Relaxed structures from a DFT study of H2S adsorbed on AlN(10-10), with one NH2 on each top Al and one H on each top N

They can include metastable forms and reference structures, such as a clean host or a free molecule. Learned potentials proposed many of the starting structures, and made any amorphous part.

A slab (Al48H38N60S), relaxed in r2SCAN+rVV10 with the first 72 atoms held:
147
Lattice="10.556 0 0 -4.6852 8.7729 0 0 0 31" pbc="T T F"
H 1.182 0.505 5
H 3.92 1.971 5
H 6.657 3.428 5
H -1.161 4.895 5
H 1.577 6.352 5
H 4.315 7.818 5
H 2.739 0.37 5.476
H 5.476 1.83 5.475
H 8.215 3.294 5.476
H 0.396 4.754 5.475
H 3.135 6.218 5.476
H 5.872 7.679 5.476
N 1.778 0.233 5.77
N 4.515 1.695 5.77
N 7.253 3.156 5.771
N -0.566 4.62 5.77
N 2.173 6.081 5.771
N 4.91 7.544 5.77
H 8.093 1.277 6.665
H 0.274 2.738 6.665
H 3.012 4.201 6.665
H 5.75 5.662 6.665
H -2.068 7.125 6.665
H 0.67 8.586 6.665
Al 1.391 0.721 7.49
Al 4.128 2.183 7.49
Al 6.866 3.645 7.49
Al -0.952 5.107 7.49
Al 1.786 6.569 7.49
Al 4.524 8.031 7.49
N 8.298 0.921 7.607
N 0.48 2.384 7.607
N 3.218 3.846 7.607
N 5.955 5.308 7.607
N -1.863 6.77 7.607
N 0.875 8.232 7.607
N 3.023 0.95 8.423
N 5.761 2.412 8.423
N -2.057 3.875 8.423
N 0.681 5.337 8.423
N 3.418 6.799 8.423
N -4.4 8.261 8.423
Al 6.633 0.752 8.457
Al 9.371 2.214 8.457
Al 1.553 3.676 8.457
Al 4.29 5.138 8.457
Al 7.028 6.6 8.457
Al -0.79 8.062 8.457
Al 0.003 0.001 10.213
N 6.924 0.212 10.232
Al 2.741 1.463 10.213
N -0.894 1.674 10.232
Al 5.479 2.925 10.213
N 1.843 3.136 10.232
Al -2.339 4.387 10.213
N 4.581 4.598 10.232
Al 0.398 5.849 10.213
N -3.237 6.06 10.232
Al 3.136 7.311 10.213
N -0.499 7.522 10.232
Al 5.278 0.001 11.131
N 1.648 0.213 11.116
Al 8.016 1.463 11.131
N 4.386 1.676 11.116
Al 0.198 2.925 11.131
N 7.124 3.138 11.116
Al 2.936 4.387 11.131
N -0.695 4.6 11.116
Al 5.673 5.849 11.131
N 2.043 6.062 11.116
Al -2.145 7.311 11.131
N 4.781 7.524 11.116
Al 1.369 0.732 12.905
N 8.295 0.945 12.92
Al 4.107 2.194 12.905
N 0.477 2.407 12.919
Al 6.845 3.656 12.906
N 3.215 3.869 12.919
Al -0.974 5.119 12.906
N 5.952 5.331 12.921
Al 1.764 6.58 12.906
N -1.866 6.793 12.92
Al 4.502 8.042 12.905
N 0.872 8.255 12.919
Al 6.65 0.731 13.823
N 3.016 0.942 13.804
Al -1.169 2.195 13.822
N 5.753 2.405 13.804
Al 1.57 3.657 13.821
N -2.065 3.869 13.807
Al 4.307 5.117 13.823
N 0.671 5.329 13.807
Al -3.511 6.581 13.822
N 3.41 6.79 13.804
Al -0.772 8.042 13.821
N -4.408 8.253 13.803
Al 10.539 0.023 15.576
N 6.93 0.219 15.612
Al 2.725 1.484 15.577
N -0.888 1.683 15.609
Al 5.463 2.942 15.58
N 1.854 3.144 15.609
Al 8.199 4.408 15.583
N 4.59 4.602 15.613
Al 0.382 5.869 15.583
N -3.228 6.07 15.614
Al 3.118 7.332 15.579
N -0.492 7.528 15.611
N 1.648 0.195 16.425
N 4.389 1.649 16.429
N 7.127 3.115 16.429
N -0.692 4.578 16.436
N 2.048 6.037 16.429
N 4.783 7.503 16.424
Al 8.037 1.45 16.546
Al 0.222 2.91 16.543
Al 2.957 4.375 16.547
Al 5.688 5.84 16.538
Al -2.125 7.31 16.54
Al 0.613 8.759 16.548
H 1.437 0.55 17.367
H 4.18 2.009 17.37
H 6.927 3.48 17.369
H -0.887 4.897 17.392
H 1.842 6.398 17.37
H 4.575 7.864 17.365
N 8.422 0.944 18.261
N 0.597 2.417 18.261
N 3.352 3.882 18.263
N 6.099 5.367 18.267
N -1.778 6.86 18.282
N 1.004 8.254 18.261
H 7.025 5.708 18.521
H 9.373 1.143 18.562
H 1.563 2.525 18.554
H 4.307 4.015 18.574
H -0.804 6.884 18.564
H 1.962 8.396 18.566
H 7.81 1.216 19.019
H 0.013 2.766 19.013
H 2.744 4.123 19.034
H 5.472 5.63 19.018
H -2.309 7.271 19.04
H 0.397 8.482 19.035
H 7.628 4.179 19.709
S -1.823 4.23 20.48
H 8.383 3.128 21.165

A slab (Al48H38N60S), relaxed in r2SCAN+rVV10 with the first 72 atoms held:
147
Lattice="10.556 0 0 -4.6852 8.7729 0 0 0 31" pbc="T T F"
H 1.182 0.505 5
H 3.92 1.971 5
H 6.657 3.428 5
H -1.161 4.895 5
H 1.577 6.352 5
H 4.315 7.818 5
H 2.739 0.37 5.476
H 5.476 1.83 5.475
H 8.215 3.294 5.476
H 0.396 4.754 5.475
H 3.135 6.218 5.476
H 5.872 7.679 5.476
N 1.778 0.233 5.77
N 4.515 1.695 5.77
N 7.253 3.156 5.771
N -0.566 4.62 5.77
N 2.173 6.081 5.771
N 4.91 7.544 5.77
H 8.093 1.277 6.665
H 0.274 2.738 6.665
H 3.012 4.201 6.665
H 5.75 5.662 6.665
H -2.068 7.125 6.665
H 0.67 8.586 6.665
Al 1.391 0.721 7.49
Al 4.128 2.183 7.49
Al 6.866 3.645 7.49
Al -0.952 5.107 7.49
Al 1.786 6.569 7.49
Al 4.524 8.031 7.49
N 8.298 0.921 7.607
N 0.48 2.384 7.607
N 3.218 3.846 7.607
N 5.955 5.308 7.607
N -1.863 6.77 7.607
N 0.875 8.232 7.607
N 3.023 0.95 8.423
N 5.761 2.412 8.423
N -2.057 3.875 8.423
N 0.681 5.337 8.423
N 3.418 6.799 8.423
N -4.4 8.261 8.423
Al 6.633 0.752 8.457
Al 9.371 2.214 8.457
Al 1.553 3.676 8.457
Al 4.29 5.138 8.457
Al 7.028 6.6 8.457
Al -0.79 8.062 8.457
Al 0.003 0.001 10.213
N 6.924 0.212 10.232
Al 2.741 1.463 10.213
N -0.894 1.674 10.232
Al 5.479 2.925 10.213
N 1.843 3.136 10.232
Al -2.339 4.387 10.213
N 4.581 4.598 10.232
Al 0.398 5.849 10.213
N -3.237 6.06 10.232
Al 3.136 7.311 10.213
N -0.499 7.522 10.232
Al 5.278 0.001 11.131
N 1.648 0.213 11.116
Al 8.016 1.463 11.131
N 4.386 1.676 11.116
Al 0.198 2.925 11.131
N 7.124 3.138 11.116
Al 2.936 4.387 11.131
N -0.695 4.6 11.116
Al 5.673 5.849 11.131
N 2.043 6.062 11.116
Al -2.145 7.311 11.131
N 4.781 7.524 11.116
Al 1.37 0.732 12.905
N 8.295 0.945 12.919
Al 4.107 2.194 12.906
N 0.477 2.406 12.919
Al 6.845 3.656 12.906
N 3.215 3.869 12.921
Al -0.974 5.118 12.906
N 5.952 5.33 12.921
Al 1.764 6.58 12.905
N -1.866 6.793 12.919
Al 4.502 8.042 12.905
N 0.872 8.255 12.919
Al 6.649 0.732 13.822
N 3.015 0.944 13.805
Al -1.168 2.194 13.821
N 5.753 2.406 13.807
Al 1.569 3.655 13.822
N -2.066 3.868 13.807
Al 4.308 5.117 13.824
N 0.671 5.328 13.804
Al -3.511 6.58 13.822
N 3.411 6.79 13.803
Al -0.773 8.043 13.821
N -4.408 8.253 13.803
Al 10.542 0.022 15.576
N 6.93 0.22 15.608
Al 2.726 1.483 15.581
N -0.885 1.682 15.608
Al 5.461 2.941 15.585
N 1.851 3.143 15.612
Al 8.2 4.407 15.582
N 4.59 4.604 15.617
Al 0.38 5.871 15.578
N -3.23 6.067 15.613
Al 3.117 7.334 15.576
N -0.494 7.529 15.609
N 1.65 0.191 16.427
N 4.39 1.65 16.434
N 7.128 3.114 16.434
N -0.691 4.577 16.432
N 2.045 6.043 16.422
N 4.783 7.503 16.425
Al 8.04 1.445 16.543
Al 0.219 2.911 16.545
Al 2.95 4.38 16.543
Al 5.691 5.841 16.537
Al -2.124 7.304 16.543
Al 0.614 8.757 16.549
H 1.44 0.551 17.367
H 4.186 2.011 17.376
H 6.944 3.437 17.389
H -0.892 4.924 17.378
H 1.836 6.399 17.364
H 4.566 7.867 17.363
N 8.422 0.942 18.255
N 0.608 2.415 18.261
N 3.332 3.901 18.264
N 6.065 5.396 18.292
N -1.757 6.821 18.271
N 0.997 8.236 18.258
H 7.035 5.59 18.54
H 1.955 8.409 18.549
H 9.381 1.07 18.558
H 1.565 2.547 18.569
H 4.27 4.129 18.574
H -0.785 6.924 18.55
H 7.817 1.24 19.013
H 0.002 2.655 19.034
H 2.708 4.134 19.026
H 5.494 5.832 19.009
H -2.318 7.176 19.035
H 0.41 8.548 19.022
H 6.097 3.751 19.517
S 6.023 2.737 20.438
H 7.158 3.127 21.039

A slab (Al48H38N60S), relaxed in r2SCAN+rVV10 with the first 72 atoms held:
147
Lattice="10.556 0 0 -4.6852 8.7729 0 0 0 31" pbc="T T F"
H 1.182 0.505 5
H 3.92 1.971 5
H 6.657 3.428 5
H -1.161 4.895 5
H 1.577 6.352 5
H 4.315 7.818 5
H 2.739 0.37 5.476
H 5.476 1.83 5.475
H 8.215 3.294 5.476
H 0.396 4.754 5.475
H 3.135 6.218 5.476
H 5.872 7.679 5.476
N 1.778 0.233 5.77
N 4.515 1.695 5.77
N 7.253 3.156 5.771
N -0.566 4.62 5.77
N 2.173 6.081 5.771
N 4.91 7.544 5.77
H 8.093 1.277 6.665
H 0.274 2.738 6.665
H 3.012 4.201 6.665
H 5.75 5.662 6.665
H -2.068 7.125 6.665
H 0.67 8.586 6.665
Al 1.391 0.721 7.49
Al 4.128 2.183 7.49
Al 6.866 3.645 7.49
Al -0.952 5.107 7.49
Al 1.786 6.569 7.49
Al 4.524 8.031 7.49
N 8.298 0.921 7.607
N 0.48 2.384 7.607
N 3.218 3.846 7.607
N 5.955 5.308 7.607
N -1.863 6.77 7.607
N 0.875 8.232 7.607
N 3.023 0.95 8.423
N 5.761 2.412 8.423
N -2.057 3.875 8.423
N 0.681 5.337 8.423
N 3.418 6.799 8.423
N -4.4 8.261 8.423
Al 6.633 0.752 8.457
Al 9.371 2.214 8.457
Al 1.553 3.676 8.457
Al 4.29 5.138 8.457
Al 7.028 6.6 8.457
Al -0.79 8.062 8.457
Al 0.003 0.001 10.213
N 6.924 0.212 10.232
Al 2.741 1.463 10.213
N -0.894 1.674 10.232
Al 5.479 2.925 10.213
N 1.843 3.136 10.232
Al -2.339 4.387 10.213
N 4.581 4.598 10.232
Al 0.398 5.849 10.213
N -3.237 6.06 10.232
Al 3.136 7.311 10.213
N -0.499 7.522 10.232
Al 5.278 0.001 11.131
N 1.648 0.213 11.116
Al 8.016 1.463 11.131
N 4.386 1.676 11.116
Al 0.198 2.925 11.131
N 7.124 3.138 11.116
Al 2.936 4.387 11.131
N -0.695 4.6 11.116
Al 5.673 5.849 11.131
N 2.043 6.062 11.116
Al -2.145 7.311 11.131
N 4.781 7.524 11.116
Al 1.371 0.732 12.902
N 8.294 0.944 12.918
Al 4.111 2.197 12.908
N 0.477 2.408 12.918
Al 6.846 3.657 12.909
N 3.216 3.87 12.919
Al -0.974 5.116 12.91
N 5.952 5.329 12.919
Al 1.762 6.58 12.906
N -1.865 6.79 12.921
Al 4.501 8.04 12.904
N 0.87 8.255 12.919
Al 6.646 0.737 13.818
N 3.019 0.939 13.799
Al -1.17 2.196 13.819
N 5.756 2.412 13.813
Al 1.57 3.66 13.819
N -2.066 3.869 13.815
Al 4.309 5.118 13.827
N 0.669 5.334 13.818
Al -3.511 6.572 13.82
N 3.405 6.788 13.8
Al -0.772 8.04 13.82
N -4.402 8.248 13.792
Al 10.537 0.026 15.558
N 6.914 0.216 15.601
Al 2.728 1.49 15.568
N -0.889 1.681 15.598
Al 5.471 2.955 15.597
N 1.86 3.147 15.598
Al 8.208 4.387 15.604
N 4.598 4.614 15.617
Al 0.378 5.862 15.601
N -3.225 6.05 15.618
Al 3.114 7.338 15.57
N -0.5 7.526 15.625
N 1.652 0.192 16.413
N 4.383 1.664 16.423
N 2.047 6.048 16.44
N 4.775 7.52 16.385
Al 5.291 0.012 16.536
Al 8.042 1.421 16.548
Al 0.235 2.89 16.536
N 7.133 3.103 16.46
Al 2.963 4.368 16.546
N -0.679 4.567 16.451
Al -2.155 7.309 16.492
Al 5.681 5.874 16.557
H 1.393 0.573 17.338
H 4.558 7.896 17.323
H 4.168 2.058 17.353
H 7.039 3.394 17.443
H 1.895 6.323 17.412
H -0.851 4.742 17.456
N 8.414 0.799 18.223
N 0.637 2.309 18.218
N 3.353 3.864 18.256
N 5.945 5.707 18.327
N 0.761 8.399 18.329
N -1.813 7.016 18.362
H 1.601 2.421 18.511
H 9.337 1.066 18.556
H 4.238 4.242 18.589
H -0.878 7.411 18.597
H -1.829 6.009 18.697
H 1.664 8.096 18.677
H 6.619 5.121 18.82
H -2.524 7.469 18.932
H 5.168 0.375 18.955
H 7.784 1.064 18.971
H 0.054 2.653 18.98
H 2.683 3.965 19.007
H 5.34 6.159 18.999
S -1.942 4.042 19.52
H -2.088 4.755 20.648
